Relaxed structures: Fm-3m Al(111) on Ia-3 Lu2O3(110)

22 cells of Al(111) on 2 of Lu2O3(110), with [3-41] along [001]; the film is strained by +2.4% and −4.0% in the plane and +0.9% along its normal. The learned potential PET-MAD placed the film on the substrate, for up to three pairs of terminations. DFT then relaxed up to 6 Å on each side of the interface, with the rest of the substrate held and the rest of the film rigid, and the same atoms of each slab alone.

The interface (Al132Lu80O120), relaxed in r2SCAN+rVV10:
332
Lattice="5.9118 8.3605 0 -11.8235 8.3605 0 0 0 44.8" pbc="T T F"
O -3.636 7.742 6.944
O 5.231 7.742 6.944
O -6.857 9.109 6.942
O 2.011 9.109 6.942
Lu 1.667 4.94 7.015
O -5.064 4.956 7.021
O -8.02 13.316 7.021
Lu -1.288 13.3 7.015
O -0.438 5.33 7.11
O -3.394 13.69 7.11
Lu -1.708 7.018 7.228
Lu -7.609 11.172 7.207
Lu 1.258 11.172 7.207
Lu -4.664 15.379 7.228
O 1.951 2.932 7.284
O -2.59 3.157 7.335
O -1.005 11.293 7.284
O -5.546 11.518 7.335
Lu -4.771 9.493 7.388
Lu 4.097 9.493 7.388
Lu -4.627 6.384 8.521
Lu 4.241 6.384 8.521
O -9.61 8.266 8.552
O -0.742 8.266 8.552
O -6.918 6.172 8.682
O 1.949 6.173 8.682
O -0.464 2.188 8.837
Lu -1.437 4.136 8.773
O -3.42 10.548 8.837
Lu -4.393 12.496 8.773
Lu -7.423 8.334 8.856
Lu 1.444 8.334 8.856
O -2.495 6.112 8.951
O -5.451 14.472 8.951
O -5.255 8.445 9.213
O 3.612 8.445 9.213
Lu -10.188 10.306 9.154
Lu -1.321 10.306 9.154
O -7.92 10.463 9.197
O 0.948 10.463 9.197
O -4.913 5.439 10.536
Lu -1.287 7.152 10.515
O -7.869 13.799 10.536
Lu -4.243 15.513 10.515
O -2.499 3.146 10.563
O -5.455 11.506 10.563
Lu -1.303 1.327 10.726
O -0.446 5.077 10.656
Lu -7.19 5.506 10.748
Lu 1.678 5.506 10.748
Lu -4.259 9.687 10.726
O -3.402 13.438 10.656
O 1.973 3.367 10.816
O -0.983 11.727 10.816
O -8.06 7.6 10.899
O 0.807 7.6 10.899
O -11.003 9.106 10.913
O -2.136 9.106 10.913
Lu -4.619 3.291 10.964
Lu -7.575 11.652 10.964
O -5.079 8.356 12.237
O 3.788 8.356 12.237
Lu -1.674 4.319 12.317
O -2.252 6.504 12.322
Lu -4.63 12.679 12.317
O -5.208 14.865 12.322
O -8.164 10.13 12.472
O 0.703 10.13 12.472
Lu 1.478 2.09 12.557
O -0.704 2.41 12.642
Lu -4.434 6.27 12.557
Lu 4.434 6.27 12.557
Lu -1.478 10.451 12.557
O -3.659 10.771 12.642
O -6.615 6.037 12.792
O 2.252 6.037 12.792
Lu -7.194 8.222 12.797
Lu 1.674 8.222 12.797
O -3.788 4.185 12.877
O -6.744 12.545 12.877
Lu -1.282 0.906 14.127
Lu -4.238 9.267 14.127
O 2.123 3.41 14.203
O -0.832 4.946 14.211
O -0.832 11.77 14.203
O -3.788 13.306 14.211
O -10.852 9.18 14.288
O -1.985 9.18 14.288
Lu -1.674 7.038 14.367
O -8.419 7.459 14.446
O 0.449 7.459 14.446
Lu -7.586 11.219 14.367
Lu 1.282 11.219 14.367
Lu -4.63 15.399 14.367
O -3.927 7.134 14.523
O 4.941 7.134 14.523
O -6.361 9.409 14.531
O 2.507 9.409 14.531
Lu -7.586 5.364 14.607
Lu 1.282 5.364 14.607
O -0.971 2.046 15.942
Lu 1.282 2.229 15.937
O -3.659 4.094 15.857
O -3.927 10.406 15.942
Lu -1.674 10.589 15.937
O -6.615 12.454 15.857
O -6.361 6.411 16.092
O 2.507 6.411 16.092
Lu -1.478 4.18 16.177
Lu -7.39 8.361 16.177
Lu 1.478 8.361 16.177
Lu -4.434 12.541 16.177
O -8.419 10.31 16.262
O 0.449 10.31 16.262
Lu -4.238 6.132 16.417
O -1.985 6.315 16.412
Lu -7.194 14.492 16.417
O -4.941 14.675 16.412
O 0.704 4.267 16.497
O -2.252 12.627 16.497
Lu -4.238 2.997 17.747
Lu -7.194 11.357 17.747
O -8.419 7.312 17.823
O 0.449 7.312 17.823
O -10.852 9.587 17.831
O -1.985 9.587 17.831
O -6.361 9.262 17.908
O 2.507 9.262 17.908
Lu -1.282 1.322 17.987
Lu -7.194 5.503 17.987
Lu 1.674 5.503 17.987
Lu -4.238 9.683 17.987
O -2.123 3.414 18.143
O -3.927 7.541 18.066
O 4.941 7.541 18.066
O -5.079 11.775 18.143
O -5.079 4.951 18.151
Lu -10.542 7.454 18.227
Lu -1.674 7.454 18.227
O -8.035 13.311 18.151
O 0.825 4.162 19.487
Lu -7.603 8.498 19.548
O -8.177 10.678 19.545
O -2.124 12.551 19.471
Lu 1.274 8.506 19.572
O 0.719 10.694 19.585
O -2.243 5.929 19.709
O -5.21 14.317 19.73
Lu -4.424 6.258 19.802
Lu 4.438 6.276 19.785
Lu -10.351 10.426 19.817
Lu -1.468 10.461 19.769
O -6.592 6.603 19.851
O 2.244 6.595 19.895
O -0.733 1.82 20.043
Lu -1.291 4 20.042
O -3.648 10.236 20.014
Lu -4.216 12.427 20.023
O -9.72 8.347 20.082
O -0.844 8.364 20.073
Lu -7.143 5.137 21.382
Lu 1.665 5.062 21.365
O -6.766 9.162 21.431
O -4.902 5.001 21.539
O 5.061 7.538 21.496
O -3.785 7.565 21.482
O 2.089 9.141 21.52
O -7.921 13.364 21.492
Lu -1.657 7.007 21.603
Lu -7.562 11.236 21.597
Lu 1.259 11.245 21.648
O 2.056 2.967 21.748
O -2.519 3.251 21.742
O -1.012 11.326 21.74
O -5.411 11.687 21.727
Lu -4.611 15.431 21.657
O -0.45 5.168 21.766
Lu -4.677 9.531 21.768
O -3.377 13.609 21.793
Lu 4.256 9.499 21.919
O -9.516 8.434 22.897
O -0.656 8.358 22.872
O -6.743 6.418 22.969
O -0.336 2.252 23.104
Lu 4.221 6.34 23.132
Lu -4.631 6.48 23.227
Lu -1.387 4.081 23.341
O 1.917 6.196 23.253
Lu -7.422 8.332 23.388
Lu 1.406 8.397 23.41
O -3.517 10.498 23.355
Lu -4.319 12.576 23.373
O -2.405 6.084 23.479
Lu -1.373 10.2 23.482
O -5.482 14.439 23.52
O -5.188 8.565 23.644
Lu -10.131 10.29 23.587
O -7.792 10.582 23.638
O 0.811 10.585 23.705
O 3.611 8.3 23.767
Al -4.368 9.666 24.871
Al 1.472 5.754 25.022
Al -1.673 6.583 25.111
Al -5.376 14.953 25.343
Al -7.373 10.809 25.397
Al 0.729 11.09 25.491
Al 3.826 7.982 25.611
Al -2.084 11.818 26.112
Al -7.712 13.54 26.134
Al -3.388 4.714 26.227
Al -6.03 5.435 26.197
Al -2.853 14.453 26.165
Al -0.076 1.3 26.275
Al -2.69 2.113 26.322
Al 1.982 3.324 26.284
Al -0.616 4.177 26.282
Al -9.305 8.811 26.278
Al -1.753 9.055 26.279
Al -5.063 12.23 26.258
Al -3.959 7.396 26.39
Al -6.598 8.217 26.384
Al 1.029 8.274 26.367
Al -3.961 3.152 28.524
Al 0.902 4.328 28.545
Al 3.033 6.228 28.467
Al -9.902 7.298 28.513
Al 5.185 8.074 28.495
Al -0.154 9.619 28.519
Al -2.879 10.373 28.487
Al -8.227 11.92 28.488
Al -0.71 12.253 28.499
Al -3.404 13.008 28.492
Al -6.093 13.802 28.451
Al -1.235 2.414 28.588
Al -1.814 5.068 28.561
Al -4.515 5.791 28.563
Al -7.191 6.572 28.558
Al 0.335 6.93 28.565
Al -2.337 7.706 28.568
Al -5.032 8.492 28.612
Al 2.546 8.86 28.559
Al -7.736 9.257 28.577
Al -10.4 9.984 28.57
Al -5.593 11.1 28.577
Al 0.313 2.784 30.847
Al -2.374 3.544 30.847
Al -5.061 4.304 30.847
Al 2.463 4.684 30.847
Al -0.225 5.444 30.847
Al -2.912 6.204 30.847
Al 4.612 6.584 30.847
Al -5.599 6.964 30.847
Al 1.925 7.344 30.847
Al -8.286 7.724 30.847
Al -0.762 8.104 30.847
Al -10.973 8.484 30.847
Al -3.449 8.864 30.847
Al 4.075 9.244 30.847
Al -6.136 9.624 30.847
Al 1.388 10.004 30.847
Al -8.823 10.384 30.847
Al -1.299 10.764 30.847
Al -3.987 11.524 30.847
Al -6.674 12.284 30.847
Al -1.837 13.424 30.847
Al -4.524 14.184 30.847
Al -0.225 1.264 33.165
Al 1.925 3.164 33.165
Al -0.762 3.924 33.165
Al -3.449 4.684 33.165
Al -6.136 5.444 33.165
Al 1.388 5.824 33.165
Al -1.299 6.584 33.165
Al -3.987 7.344 33.165
Al 3.538 7.724 33.165
Al -6.674 8.104 33.165
Al 0.85 8.484 33.165
Al -9.361 8.864 33.165
Al -1.837 9.244 33.165
Al -4.524 10.004 33.165
Al 3 10.384 33.165
Al -7.211 10.764 33.165
Al 0.313 11.144 33.165
Al -2.374 11.904 33.165
Al -5.061 12.664 33.165
Al -7.749 13.424 33.165
Al -2.912 14.564 33.165
Al -5.599 15.324 33.165
Al -1.345 2.419 35.473
Al -4.032 3.179 35.473
Al 0.805 4.319 35.473
Al -1.882 5.079 35.473
Al -4.569 5.839 35.473
Al 2.955 6.219 35.473
Al -7.256 6.599 35.473
Al 0.268 6.979 35.473
Al -9.944 7.359 35.473
Al -2.42 7.739 35.473
Al 5.104 8.119 35.473
Al -5.107 8.499 35.473
Al 2.417 8.879 35.473
Al -7.794 9.259 35.473
Al -0.27 9.639 35.473
Al -10.481 10.019 35.473
Al -2.957 10.399 35.473
Al -5.644 11.159 35.473
Al -8.331 11.919 35.473
Al -0.807 12.299 35.473
Al -3.494 13.059 35.473
Al -6.182 13.82 35.473
Al 0.249 2.801 37.805
Al -2.438 3.561 37.805
Al -5.126 4.321 37.805
Al 2.398 4.701 37.805
Al -0.289 5.461 37.805
Al -2.976 6.221 37.805
Al 4.548 6.601 37.805
Al -5.663 6.981 37.805
Al 1.861 7.361 37.805
Al -8.35 7.741 37.805
Al -0.826 8.121 37.805
Al -11.037 8.501 37.805
Al -3.513 8.881 37.805
Al 4.011 9.261 37.805
Al -6.2 9.641 37.805
Al 1.324 10.021 37.805
Al -8.888 10.401 37.805
Al -1.364 10.781 37.805
Al -4.051 11.541 37.805
Al -6.738 12.302 37.805
Al -1.901 13.442 37.805
Al -4.588 14.202 37.805

The strained slab of Fm-3m Al(111) alone (Al132), relaxed in r2SCAN+rVV10:
132
Lattice="5.9118 8.3605 0 -11.8235 8.3605 0 0 0 25.6" pbc="T T F"
Al -0.155 1.243 7.002
Al 1.995 3.143 7.002
Al -0.693 3.903 7.003
Al -3.381 4.663 7.002
Al -6.068 5.423 7.002
Al 1.456 5.803 7.002
Al -1.23 6.563 7.002
Al -3.917 7.323 7.002
Al 3.606 7.703 7.002
Al -6.604 8.084 7.002
Al 0.919 8.463 7.002
Al -9.291 8.843 7.002
Al -1.768 9.223 7.002
Al -4.455 9.984 7.002
Al 3.069 10.363 7.002
Al -7.142 10.743 7.002
Al 0.382 11.123 7.002
Al -2.305 11.883 7.002
Al -4.993 12.644 7.002
Al -7.68 13.403 7.002
Al -2.843 14.544 7.002
Al -5.53 15.304 7.002
Al -1.253 2.382 9.333
Al -3.94 3.142 9.334
Al 0.897 4.282 9.333
Al -1.791 5.042 9.334
Al -4.478 5.802 9.334
Al 3.046 6.182 9.334
Al -7.165 6.562 9.334
Al 0.359 6.942 9.334
Al -9.852 7.322 9.333
Al -2.328 7.702 9.333
Al 5.196 8.082 9.334
Al -5.015 8.462 9.334
Al 2.509 8.842 9.333
Al -7.702 9.222 9.334
Al -0.178 9.602 9.334
Al -10.389 9.982 9.333
Al -2.865 10.363 9.333
Al -5.552 11.123 9.333
Al -8.24 11.882 9.334
Al -0.715 12.262 9.334
Al -3.403 13.023 9.334
Al -6.09 13.783 9.334
Al 0.314 2.777 11.64
Al -2.373 3.537 11.64
Al -5.06 4.297 11.64
Al 2.464 4.677 11.64
Al -0.223 5.437 11.64
Al -2.91 6.197 11.64
Al 4.614 6.577 11.64
Al -5.597 6.957 11.64
Al 1.927 7.337 11.64
Al -8.284 7.717 11.64
Al -0.76 8.097 11.64
Al -10.972 8.477 11.64
Al -3.448 8.857 11.64
Al 4.077 9.237 11.64
Al -6.135 9.617 11.64
Al 1.389 9.998 11.64
Al -8.822 10.377 11.64
Al -1.298 10.757 11.64
Al -3.985 11.518 11.64
Al -6.672 12.278 11.64
Al -1.835 13.418 11.64
Al -4.522 14.178 11.64
Al -0.223 1.257 13.958
Al 1.927 3.157 13.958
Al -0.76 3.917 13.958
Al -3.448 4.677 13.958
Al -6.135 5.437 13.958
Al 1.389 5.817 13.958
Al -1.298 6.577 13.958
Al -3.985 7.337 13.958
Al 3.539 7.717 13.958
Al -6.672 8.097 13.958
Al 0.852 8.477 13.958
Al -9.359 8.857 13.958
Al -1.835 9.237 13.958
Al -4.522 9.998 13.958
Al 3.002 10.377 13.958
Al -7.21 10.758 13.958
Al 0.315 11.138 13.958
Al -2.373 11.898 13.958
Al -5.06 12.658 13.958
Al -7.747 13.418 13.958
Al -2.91 14.558 13.958
Al -5.597 15.318 13.958
Al -1.343 2.412 16.266
Al -4.03 3.172 16.266
Al 0.807 4.312 16.266
Al -1.881 5.072 16.266
Al -4.568 5.832 16.266
Al 2.956 6.213 16.266
Al -7.255 6.592 16.266
Al 0.269 6.973 16.266
Al -9.942 7.353 16.266
Al -2.418 7.733 16.266
Al 5.106 8.113 16.266
Al -5.105 8.493 16.266
Al 2.419 8.873 16.266
Al -7.792 9.253 16.266
Al -0.268 9.633 16.266
Al -10.479 10.013 16.266
Al -2.955 10.393 16.266
Al -5.643 11.153 16.266
Al -8.33 11.913 16.266
Al -0.806 12.293 16.266
Al -3.493 13.053 16.266
Al -6.18 13.813 16.266
Al 0.25 2.794 18.598
Al -2.437 3.554 18.598
Al -5.124 4.314 18.598
Al 2.4 4.694 18.598
Al -0.287 5.454 18.598
Al -2.974 6.215 18.598
Al 4.55 6.595 18.598
Al -5.662 6.975 18.598
Al 1.863 7.355 18.598
Al -8.349 7.735 18.598
Al -0.825 8.115 18.598
Al -11.036 8.495 18.598
Al -3.512 8.875 18.598
Al 4.012 9.255 18.598
Al -6.199 9.635 18.598
Al 1.325 10.015 18.598
Al -8.886 10.395 18.598
Al -1.362 10.775 18.598
Al -4.049 11.535 18.598
Al -6.736 12.295 18.598
Al -1.899 13.435 18.598
Al -4.587 14.195 18.598

The interface (Al132Lu80O120), relaxed in r2SCAN+rVV10:
332
Lattice="5.9118 8.3605 0 -11.8235 8.3605 0 0 0 44.8" pbc="T T F"
O 0.826 4.126 6.884
O -2.13 12.486 6.884
O -8.106 10.649 6.967
O 0.762 10.649 6.967
O -2.43 5.718 7.106
O -6.493 6.754 7.125
O 2.374 6.754 7.125
Lu -7.642 8.573 7.114
Lu 1.225 8.573 7.114
O -5.386 14.079 7.106
Lu 1.488 2.146 7.288
Lu -4.407 6.322 7.325
Lu 4.46 6.322 7.325
Lu -1.467 10.507 7.288
O -0.664 1.874 7.475
Lu -1.201 4.028 7.466
O -9.637 8.367 7.507
O -0.769 8.367 7.507
O -3.62 10.235 7.475
Lu -4.157 12.388 7.466
Lu -7.2 5.172 8.556
Lu 1.668 5.172 8.556
O -3.788 7.588 8.837
O 5.08 7.588 8.837
O -4.957 5.049 8.867
Lu -1.661 7.018 8.885
O -6.746 9.131 8.895
O 2.121 9.131 8.895
O -7.913 13.41 8.867
Lu -4.617 15.379 8.885
Lu -7.57 11.251 8.971
Lu 1.298 11.251 8.971
O -2.498 3.281 9.133
O -0.438 5.22 9.122
O -5.454 11.641 9.133
O -3.393 13.58 9.122
Lu -1.642 1.225 9.23
O 1.997 2.998 9.166
Lu -4.598 9.585 9.23
O -0.959 11.359 9.166
O -9.585 8.261 10.486
O -0.718 8.261 10.486
O -6.9 6.208 10.564
O 1.968 6.208 10.564
Lu -4.64 6.411 10.613
Lu 4.228 6.411 10.613
O -0.435 2.232 10.758
Lu -1.466 4.191 10.83
Lu -7.395 8.357 10.845
Lu 1.472 8.357 10.845
O -3.391 10.593 10.758
Lu -4.421 12.552 10.83
O -2.509 6.129 10.905
O -5.465 14.489 10.905
Lu -10.138 10.319 11.058
Lu -1.271 10.319 11.058
O -7.888 10.516 11.064
O 0.979 10.516 11.064
O -5.194 8.432 11.17
O 3.674 8.432 11.17
Lu -10.15 7.177 12.416
Lu -1.282 7.177 12.416
O -2.507 3.132 12.492
O -4.941 5.407 12.5
O -5.463 11.492 12.492
O -7.896 13.767 12.5
O -0.449 5.082 12.577
O -3.405 13.442 12.577
Lu -1.282 1.322 12.656
O 1.985 3.361 12.735
Lu -7.194 5.503 12.656
Lu 1.674 5.503 12.656
Lu -4.238 9.683 12.656
O -0.971 11.721 12.735
O -8.035 7.595 12.812
O 0.832 7.595 12.812
O -10.991 9.131 12.82
O -2.123 9.131 12.82
Lu -4.63 3.274 12.896
Lu -7.586 11.634 12.896
O -5.079 8.356 14.146
O 3.788 8.356 14.146
Lu -1.674 4.319 14.226
O -2.252 6.504 14.231
Lu -4.63 12.679 14.226
O -5.208 14.865 14.231
O -8.164 10.13 14.381
O 0.703 10.13 14.381
Lu 1.478 2.09 14.466
Lu -4.434 6.27 14.466
Lu 4.434 6.27 14.466
Lu -1.478 10.451 14.466
O -0.704 2.41 14.551
O -3.659 10.771 14.551
O -6.615 6.037 14.701
O 2.252 6.037 14.701
Lu -7.194 8.222 14.706
Lu 1.674 8.222 14.706
O -3.788 4.185 14.786
O -6.744 12.545 14.786
Lu -1.282 0.906 16.036
Lu -4.238 9.267 16.036
O 2.123 3.41 16.112
O -0.832 4.946 16.12
O -0.832 11.77 16.112
O -3.788 13.306 16.12
O -10.852 9.18 16.197
O -1.985 9.18 16.197
Lu -1.674 7.038 16.276
Lu -7.586 11.219 16.276
Lu 1.282 11.219 16.276
Lu -4.63 15.399 16.276
O -3.927 7.134 16.432
O 4.941 7.134 16.432
O -8.419 7.459 16.355
O 0.449 7.459 16.355
O -6.361 9.409 16.44
O 2.507 9.409 16.44
Lu -7.586 5.364 16.516
Lu 1.282 5.364 16.516
Lu 1.282 2.229 17.846
O -3.659 4.094 17.766
Lu -1.674 10.589 17.846
O -6.615 12.454 17.766
O -0.971 2.046 17.851
O -3.927 10.406 17.851
O -6.361 6.411 18.001
O 2.507 6.411 18.001
Lu -1.478 4.18 18.086
Lu -7.39 8.361 18.086
Lu 1.478 8.361 18.086
Lu -4.434 12.541 18.086
O -8.419 10.31 18.171
O 0.449 10.31 18.171
Lu -4.238 6.132 18.326
O -1.985 6.315 18.321
Lu -7.194 14.492 18.326
O -4.941 14.675 18.321
O 0.704 4.267 18.406
O -2.252 12.627 18.406
Lu -7.216 11.361 19.64
Lu -4.207 3.002 19.651
O -8.426 7.305 19.718
O 0.449 7.305 19.739
O -1.992 9.553 19.711
O -6.363 9.258 19.772
O 2.523 9.272 19.821
O -10.838 9.628 19.793
Lu -1.254 1.358 19.911
Lu -7.168 5.518 19.872
Lu 1.682 5.482 19.908
O 4.961 7.583 19.937
Lu -4.259 9.658 19.879
O -3.93 7.511 19.981
O -5.103 11.776 20.024
O -8.043 13.331 20.009
O -2.077 3.444 20.103
O -5.07 4.935 20.056
Lu -1.694 7.437 20.126
Lu -10.543 7.482 20.118
Lu -7.562 8.501 21.441
Lu 1.291 8.464 21.437
O -8.196 10.647 21.411
O -2.088 12.558 21.376
O 0.907 4.16 21.514
O 0.711 10.666 21.459
Lu -1.49 10.456 21.633
O -5.215 14.385 21.629
O -2.215 5.941 21.653
Lu 4.417 6.287 21.677
Lu -4.442 6.251 21.767
O -6.615 6.566 21.779
O 2.254 6.598 21.777
Lu -10.289 10.427 21.805
Lu -4.22 12.439 21.843
O -3.627 10.291 21.86
O -0.681 1.873 22.005
Lu -1.224 4.093 22.046
O -0.818 8.402 22.009
O -9.696 8.34 22.091
O -6.481 9.284 23.018
O -7.871 13.162 23.006
O -3.693 7.69 23.077
Lu -1.333 13.466 23.225
Lu 1.859 5.046 23.297
Lu -1.713 7.164 23.426
O 2.165 9.078 23.379
Lu -7.389 11.197 23.423
O -5.055 4.925 23.505
O 4.962 7.49 23.479
Lu 1.201 11.121 23.479
Lu -4.656 15.42 23.499
O -2.555 3.298 23.605
Lu -4.569 9.489 23.616
O -1.053 11.274 23.62
O -5.2 11.69 23.618
O -3.447 13.624 23.552
Lu -1.649 1.218 23.74
O -0.347 5.457 23.698
O -9.603 11.195 23.793
Al -4.158 12.496 24.907
Al 1.758 8.21 25.036
Al 4.454 6.992 25.251
Al -2.545 3.816 25.445
Al -5.003 5.072 25.409
Al -1.549 11.115 25.397
Al -0.326 5.675 25.575
Al -9.507 10.884 25.614
Al -8.625 8.149 26.113
Al -0.813 8.491 26.175
Al -11.333 8.823 26.192
Al 2.246 5.434 26.306
Al -2.983 6.617 26.292
Al -5.768 7.482 26.286
Al -6.616 10.099 26.339
Al -7.097 12.773 26.344
Al -1.848 13.794 26.329
Al -0.181 3.077 26.36
Al -3.581 9.459 26.388
Al 1.081 10.658 26.413
Al -4.918 14.488 26.424
Al 3.672 9.531 26.548
Al 1.573 3.612 28.533
Al -1.138 4.411 28.548
Al -3.798 5.144 28.522
Al 0.996 6.279 28.534
Al -9.712 9.328 28.486
Al -0.57 1.705 28.648
Al -3.264 2.525 28.639
Al 3.695 5.527 28.624
Al -6.434 5.925 28.611
Al -9.147 6.671 28.567
Al -1.613 7.053 28.594
Al -4.297 7.819 28.599
Al -7.028 8.565 28.58
Al 0.515 8.939 28.555
Al -2.13 9.747 28.578
Al -4.869 10.481 28.586
Al -7.603 11.216 28.62
Al -0.072 11.663 28.594
Al -2.74 12.362 28.551
Al -5.439 13.091 28.627
Al -5.99 15.773 28.604
Al 3.136 8.126 28.669
Al 0.998 2.113 30.899
Al -1.689 2.873 30.899
Al -4.376 3.633 30.899
Al 0.461 4.773 30.899
Al -2.226 5.533 30.899
Al -4.913 6.293 30.899
Al 2.61 6.673 30.899
Al -7.601 7.053 30.899
Al -0.077 7.433 30.899
Al -10.288 7.813 30.899
Al -2.764 8.193 30.899
Al 4.76 8.573 30.899
Al -5.451 8.953 30.899
Al 2.073 9.333 30.899
Al -8.138 9.713 30.899
Al -0.614 10.093 30.899
Al -3.301 10.853 30.899
Al -5.988 11.613 30.899
Al -8.675 12.373 30.899
Al -1.151 12.753 30.899
Al -3.839 13.513 30.899
Al -6.526 14.273 30.899
Al -0.077 3.253 33.217
Al -2.764 4.013 33.217
Al -5.451 4.773 33.217
Al 2.073 5.153 33.217
Al -0.614 5.913 33.217
Al -3.301 6.673 33.217
Al 4.223 7.053 33.217
Al -5.988 7.433 33.217
Al 1.536 7.813 33.217
Al -8.675 8.193 33.217
Al -1.151 8.573 33.217
Al -11.363 8.953 33.217
Al -3.839 9.333 33.217
Al 3.685 9.713 33.217
Al -6.526 10.093 33.217
Al 0.998 10.473 33.217
Al -9.213 10.853 33.217
Al -1.689 11.233 33.217
Al -4.376 11.993 33.217
Al -7.063 12.753 33.217
Al -2.226 13.893 33.217
Al -4.914 14.653 33.217
Al -0.659 1.748 35.525
Al -3.347 2.508 35.525
Al 1.49 3.648 35.525
Al -1.197 4.408 35.525
Al -3.884 5.168 35.525
Al 3.64 5.548 35.525
Al -6.571 5.928 35.525
Al 0.953 6.308 35.525
Al -9.258 6.688 35.525
Al -1.734 7.068 35.525
Al -4.421 7.828 35.525
Al 3.103 8.208 35.525
Al -7.109 8.588 35.525
Al 0.416 8.968 35.525
Al -9.796 9.348 35.525
Al -2.272 9.728 35.525
Al -4.959 10.488 35.525
Al -7.646 11.248 35.525
Al -0.122 11.629 35.525
Al -2.809 12.389 35.525
Al -5.496 13.149 35.525
Al -6.034 15.809 35.525
Al 0.934 2.13 37.857
Al -1.753 2.89 37.857
Al -4.44 3.65 37.857
Al 0.397 4.79 37.857
Al -2.291 5.55 37.857
Al -4.978 6.31 37.857
Al 2.546 6.69 37.857
Al -7.665 7.07 37.857
Al -0.141 7.45 37.857
Al -10.352 7.83 37.857
Al -2.828 8.21 37.857
Al 4.696 8.59 37.857
Al -5.515 8.97 37.857
Al 2.009 9.35 37.857
Al -8.202 9.73 37.857
Al -0.678 10.111 37.857
Al -3.365 10.87 37.857
Al -6.053 11.63 37.857
Al -8.74 12.391 37.857
Al -1.216 12.771 37.857
Al -3.903 13.531 37.857
Al -6.59 14.291 37.857
